Relaxed crystal structures

VOF (Pca21), relaxed in r2SCAN+rVV10:
{"group": "Pca2_1", "cell": {"a": 5.581, "b": 4.507, "c": 5.07}, "sites": [["V", "4a", 0.8987, 0.7886, 0.25], ["O", "4a", 0.1298, 0.0224, 0.4124], ["F", "4a", 0.1352, 0.4882, 0.0791]]}

VOF (P21/c), relaxed in r2SCAN+rVV10:
{"group": "P2_1/c", "cell": {"a": 5.024, "b": 4.845, "c": 5.028, "beta": 102.02}, "sites": [["V", "4e", 0.3048, 0.0338, 0.2062], ["O", "4e", 0.4549, 0.7525, 0.49], ["F", "4e", 0.0463, 0.2964, 0.367]]}

VOF (Cm), relaxed in r2SCAN+rVV10:
{"group": "Cm", "cell": {"a": 9.244, "b": 6.053, "c": 4.627, "beta": 90.19}, "sites": [["V", "2a", 0.019, 0, 0], ["V", "2a", 0.5053, 0, 0.9629], ["V", "4b", 0.2435, 0.2269, 0.5183], ["O", "2a", 0.1492, 0, 0.3008], ["O", "2a", 0.3546, 0, 0.7006], ["O", "4b", 0.1005, 0.2474, 0.8059], ["F", "2a", 0.6529, 0, 0.3085], ["F", "2a", 0.8487, 0, 0.6998], ["F", "4b", 0.9015, 0.251, 0.1984]]}
